Relaxed crystal structures

ZnSc2CrO6 (C2/c), relaxed in r2SCAN+U:
{"group": "C2/c", "cell": {"a": 9.155, "b": 5.289, "c": 10.532, "beta": 96.18}, "sites": [["Zn", "4e", 0, 0.1472, 0.25], ["Sc", "8f", 0.1654, 0.4956, 0.0039], ["Cr", "4a", 0, 0, 0], ["O", "8f", 0.0108, 0.3075, 0.5931], ["O", "8f", 0.1411, 0.161, 0.3949], ["O", "8f", 0.1618, 0.1499, 0.0998]]}

ZnSc2CrO6 (P-1), relaxed in r2SCAN+U:
{"group": "P-1", "cell": {"a": 6.112, "b": 5.871, "c": 6.207, "alpha": 92.18, "beta": 91.14, "gamma": 88.65}, "sites": [["Cr", "1a", 0, 0, 0], ["Cr", "1h", 0.5, 0.5, 0.5], ["Zn", "2i", 0.2577, 0.4385, 0.9913], ["Sc", "2i", 0.9327, 0.2525, 0.4248], ["Sc", "2i", 0.4373, 0.9378, 0.246], ["O", "2i", 0.4592, 0.5817, 0.2075], ["O", "2i", 0.2064, 0.4225, 0.5149], ["O", "2i", 0.5951, 0.1833, 0.428], ["O", "2i", 0.3023, 0.096, 0.9739], ["O", "2i", 0.9383, 0.3049, 0.0946], ["O", "2i", 0.0825, 0.9454, 0.2927]]}

ZnSc2CrO6 (P-1), relaxed in r2SCAN+U:
{"group": "P-1", "cell": {"a": 6.62, "b": 6.378, "c": 5.976, "alpha": 90.11, "beta": 102.17, "gamma": 76.09}, "sites": [["Cr", "2i", 0.1792, 0.2065, 0.7908], ["Zn", "2i", 0.1843, 0.7038, 0.7885], ["Sc", "2i", 0.3092, 0.9134, 0.3092], ["Sc", "2i", 0.317, 0.4315, 0.3113], ["O", "2i", 0.3069, 0.1733, 0.0861], ["O", "2i", 0.325, 0.6694, 0.1031], ["O", "2i", 0.3389, 0.1605, 0.574], ["O", "2i", 0.352, 0.6672, 0.5573], ["O", "2i", 0.0226, 0.0146, 0.7459], ["O", "2i", 0.0219, 0.4742, 0.7431]]}

ZnSc2CrO6 (Ibca), relaxed in r2SCAN+U:
{"group": "Ibca", "cell": {"a": 9.719, "b": 9.589, "c": 9.44}, "sites": [["Cr", "8b", 0.25, 0.25, 0.25], ["Zn", "8c", 0.9662, 0, 0.25], ["Sc", "8d", 0.25, 0.9606, 0], ["Sc", "8e", 0, 0.25, 0.9554], ["O", "16f", 0.3775, 0.1793, 0.3817], ["O", "16f", 0.376, 0.3839, 0.1658], ["O", "16f", 0.1569, 0.3848, 0.3829]]}

ZnSc2CrO6 (R3), relaxed in r2SCAN+U:
{"group": "R3", "cell": {"a": 5.156, "c": 13.98}, "sites": [["Zn", "3a", 0, 0, 0.135], ["Cr", "3a", 0, 0, 0.3508], ["Sc", "3a", 0, 0, 0.6466], ["Sc", "3a", 0, 0, 0.858], ["O", "9b", 0.2987, 0.0132, 0.2595], ["O", "9b", 0.7035, 0.0354, 0.7518]]}

ZnSc2CrO6 (C2/c), relaxed in r2SCAN+U:
{"group": "C2/c", "cell": {"a": 15.001, "b": 8.598, "c": 10.353, "beta": 91.64}, "sites": [["Cr", "4b", 0, 0.5, 0.5], ["Cr", "8f", 0.6639, 0.5085, 0.3058], ["Zn", "4e", 0.5, 0.8194, 0.25], ["Sc", "8f", 0.8489, 0.6405, 0.2343], ["Sc", "8f", 0.5209, 0.3393, 0.0662], ["Sc", "8f", 0.6661, 0.6912, 0.0587], ["Zn", "8f", 0.8033, 0.6486, 0.565], ["O", "8f", 0.93, 0.6742, 0.5605], ["O", "8f", 0.5974, 0.6543, 0.223], ["O", "8f", 0.5938, 0.3468, 0.2256], ["O", "8f", 0.7439, 0.4849, 0.6545], ["O", "8f", 0.9355, 0.5047, 0.3419], ["O", "8f", 0.5867, 0.4892, 0.4615], ["O", "8f", 0.9194, 0.3376, 0.5571], ["O", "8f", 0.7498, 0.6473, 0.3834], ["O", "8f", 0.7302, 0.3297, 0.3812]]}

ZnSc2CrO6 (P1), relaxed in r2SCAN+U:
{"group": "P1", "cell": {"a": 6.073, "b": 6.007, "c": 6.052, "alpha": 91.57, "beta": 91.87, "gamma": 91.26}, "sites": [["Cr", "1a", 0, 0, 0], ["Cr", "1a", 0.4941, 0.4897, 0.5064], ["Zn", "1a", 0.2429, 0.4289, 0.9753], ["Zn", "1a", 0.9354, 0.2383, 0.4357], ["Sc", "1a", 0.4298, 0.9344, 0.2482], ["Sc", "1a", 0.7517, 0.5628, 0.0691], ["Sc", "1a", 0.0619, 0.7376, 0.571], ["Sc", "1a", 0.5665, 0.0616, 0.7517], ["O", "1a", 0.4364, 0.5784, 0.2017], ["O", "1a", 0.2052, 0.4161, 0.5427], ["O", "1a", 0.5828, 0.1861, 0.4272], ["O", "1a", 0.5822, 0.4206, 0.7944], ["O", "1a", 0.7957, 0.5722, 0.4237], ["O", "1a", 0.4114, 0.8023, 0.5781], ["O", "1a", 0.3058, 0.0994, 0.9642], ["O", "1a", 0.947, 0.2853, 0.0918], ["O", "1a", 0.0893, 0.9305, 0.2902], ["O", "1a", 0.6939, 0.9006, 0.0345], ["O", "1a", 0.0441, 0.6854, 0.9088], ["O", "1a", 0.9134, 0.0321, 0.7005]]}

ZnSc2CrO6 (Pmc21), relaxed in r2SCAN+U:
{"group": "Pmc2_1", "cell": {"a": 9.907, "b": 5.788, "c": 11.497}, "sites": [["Cr", "2a", 0, 0.3281, 0], ["Cr", "4c", 0.3328, 0.3282, 0.0032], ["Zn", "2b", 0.5, 0.8333, 0.0024], ["Zn", "4c", 0.1669, 0.8339, 0.0005], ["Sc", "2a", 0, -0.0068, 0.2715], ["Sc", "2b", 0.5, 0.5082, 0.2757], ["Sc", "4c", 0.3334, 0.007, 0.2364], ["Sc", "4c", 0.1663, 0.4973, 0.2368], ["O", "2a", 0, 0.0341, 0.9696], ["O", "2b", 0.5, 0.4669, 0.9755], ["O", "4c", 0.3331, 0.0343, 0.0306], ["O", "4c", 0.1663, 0.4691, 0.0224], ["O", "2a", 0, 0.3021, 0.1675], ["O", "4c", 0.1549, 0.8372, 0.1686], ["O", "2b", 0.5, 0.8112, 0.1711], ["O", "4c", 0.348, 0.3594, 0.1714], ["O", "2a", 0, 0.3723, 0.8352], ["O", "4c", 0.1788, 0.8208, 0.834], ["O", "2b", 0.5, 0.8494, 0.8361], ["O", "4c", 0.3174, 0.3151, 0.8391]]}

ZnSc2CrO6 (C2/c), relaxed in r2SCAN+U:
{"group": "C2/c", "cell": {"a": 8.628, "b": 8.625, "c": 12.904, "beta": 106.07}, "sites": [["Cr", "4a", 0, 0, 0], ["Cr", "4e", 0, 0.1105, 0.25], ["Zn", "8f", 0.3155, 0.8492, 0.4157], ["Sc", "8f", 0.1606, 0.4771, 0.3457], ["Sc", "8f", 0.9121, 0.7244, 0.3445], ["O", "8f", 0.1441, 0.717, 0.3269], ["O", "8f", 0.42, -0.0101, 0.333], ["O", "8f", 0.9163, -0.0162, 0.3365], ["O", "8f", 0.1572, 0.2333, 0.3177], ["O", "8f", 0.22, -0.0038, 0.4985], ["O", "8f", 0.4955, 0.7186, 0.498]]}

ZnSc2CrO6 (P-1), relaxed in r2SCAN+U:
{"group": "P-1", "cell": {"a": 8.425, "b": 8.45, "c": 8.467, "alpha": 61.48, "beta": 62.08, "gamma": 61.3}, "sites": [["Cr", "1b", 0, 0, 0.5], ["Cr", "1e", 0.5, 0.5, 0], ["Cr", "2i", 0.2505, 0.2444, 0.751], ["Zn", "2i", 0.0783, 0.8993, 0.8507], ["Zn", "2i", 0.3728, 0.0638, 0.379], ["Sc", "2i", 0.5606, 0.3713, 0.3761], ["Sc", "2i", 0.8725, 0.5544, 0.8785], ["Sc", "2i", 0.3765, 0.8747, 0.0602], ["Sc", "2i", 0.8778, 0.3686, 0.5609], ["O", "2i", 0.1751, 0.035, 0.9024], ["O", "2i", 0.672, 0.5189, 0.4118], ["O", "2i", 0.394, 0.1813, 0.5254], ["O", "2i", 0.8783, 0.6533, 0.0511], ["O", "2i", 0.0168, 0.4082, 0.6748], ["O", "2i", 0.5155, 0.9096, 0.1764], ["O", "2i", 0.8784, 0.0862, 0.7205], ["O", "2i", 0.3782, 0.587, 0.2171], ["O", "2i", 0.2193, 0.8795, 0.5751], ["O", "2i", 0.7198, 0.3643, 0.0854], ["O", "2i", 0.0712, 0.2221, 0.3672], ["O", "2i", 0.5838, 0.7124, 0.8726]]}

ZnSc2CrO6 (P21/c), relaxed in r2SCAN+U:
{"group": "P2_1/c", "cell": {"a": 11.506, "b": 6.684, "c": 5.722, "beta": 90.84}, "sites": [["Sc", "4e", 0.0156, 0.1251, 0.7517], ["Sc", "4e", 0.5221, 0.1189, 0.7455], ["Cr", "4e", 0.2558, 0.1339, 0.0843], ["Zn", "4e", 0.2461, 0.6278, 0.0774], ["O", "4e", 0.2294, 0.1464, 0.7666], ["O", "4e", 0.2775, 0.5949, 0.7237], ["O", "4e", 0.0862, 0.1069, 0.0974], ["O", "4e", 0.4206, 0.1518, 0.063], ["O", "4e", 0.0807, 0.6363, 0.0756], ["O", "4e", 0.4135, 0.6083, 0.1018]]}

ZnSc2CrO6 (P-1), relaxed in r2SCAN+U:
{"group": "P-1", "cell": {"a": 6.599, "b": 6.376, "c": 6.795, "alpha": 61.91, "beta": 94.27, "gamma": 75.98}, "sites": [["Cr", "2i", 0.1806, 0.314, 0.7913], ["Zn", "2i", 0.193, 0.8036, 0.7936], ["Sc", "2i", 0.3031, 0.7675, 0.3078], ["Sc", "2i", 0.3195, 0.2652, 0.316], ["O", "2i", 0.3101, 0.1309, 0.085], ["O", "2i", 0.3255, 0.6135, 0.1109], ["O", "2i", 0.3435, 0.3764, 0.5782], ["O", "2i", 0.3458, 0.8851, 0.5494], ["O", "2i", 0.0283, 0.1394, 0.7478], ["O", "2i", 0.0219, 0.6039, 0.7444]]}

ZnSc2GeO6 (P-1), relaxed in r2SCAN+U:
{"group": "P-1", "cell": {"a": 6.071, "b": 5.905, "c": 6.205, "alpha": 91.97, "beta": 90.93, "gamma": 89.25}, "sites": [["Ge", "1a", 0, 0, 0], ["Ge", "1h", 0.5, 0.5, 0.5], ["Zn", "2i", 0.2536, 0.4424, 0.9945], ["Sc", "2i", 0.9379, 0.2535, 0.4272], ["Sc", "2i", 0.4391, 0.9353, 0.2463], ["O", "2i", 0.4654, 0.58, 0.2078], ["O", "2i", 0.2054, 0.4273, 0.5154], ["O", "2i", 0.5866, 0.1907, 0.4291], ["O", "2i", 0.297, 0.084, 0.9698], ["O", "2i", 0.9468, 0.3026, 0.0946], ["O", "2i", 0.0855, 0.9466, 0.2948]]}

ZnSc2GeO6 (P21/c), relaxed in r2SCAN+U:
{"group": "P2_1/c", "cell": {"a": 11.447, "b": 6.715, "c": 5.708, "beta": 90.46}, "sites": [["Sc", "4e", 0.0153, 0.1264, 0.7449], ["Sc", "4e", 0.523, 0.1198, 0.739], ["Ge", "4e", 0.2544, 0.1275, 0.0823], ["Zn", "4e", 0.2467, 0.63, 0.0788], ["O", "4e", 0.2302, 0.1479, 0.761], ["O", "4e", 0.2763, 0.6018, 0.7313], ["O", "4e", 0.0906, 0.1028, 0.0918], ["O", "4e", 0.4139, 0.1498, 0.0587], ["O", "4e", 0.0762, 0.6389, 0.0793], ["O", "4e", 0.4186, 0.6098, 0.1079]]}

ZnSc2CrO6 (P21/c), relaxed in r2SCAN+U:
{"group": "P2_1/c", "cell": {"a": 7.588, "b": 5.554, "c": 12.17, "beta": 125.38}, "sites": [["Zn", "4e", 0.4767, 0.2453, 0.2844], ["Sc", "4e", 0.1538, 0.7469, 0.2776], ["Sc", "4e", 0.3539, 0.2492, 0.9779], ["Cr", "2a", 0, 0, 0], ["Cr", "2c", 0, 0, 0.5], ["O", "4e", 0.0755, 0.0031, 0.8776], ["O", "4e", 0.0817, 0.0021, 0.3807], ["O", "4e", 0.2028, 0.7421, 0.1114], ["O", "4e", 0.2133, 0.2421, 0.0958], ["O", "4e", 0.4179, 0.503, 0.3698], ["O", "4e", 0.418, 0.5115, 0.8699]]}

ZnSc2GeO6 (P21/m), relaxed in r2SCAN+U:
{"group": "P2_1/m", "cell": {"a": 6.073, "b": 5.583, "c": 6.388, "beta": 105.21}, "sites": [["Zn", "2e", 0.0899, 0.25, 0.5222], ["Sc", "2e", 0.5923, 0.25, 0.1521], ["Sc", "2e", 0.5975, 0.25, 0.6448], ["Ge", "2a", 0, 0, 0], ["O", "2e", 0.9795, 0.25, 0.7924], ["O", "2e", 0.9808, 0.25, 0.1971], ["O", "4f", 0.3192, 0.5034, 0.0788], ["O", "4f", 0.3187, 0.5084, 0.5808]]}
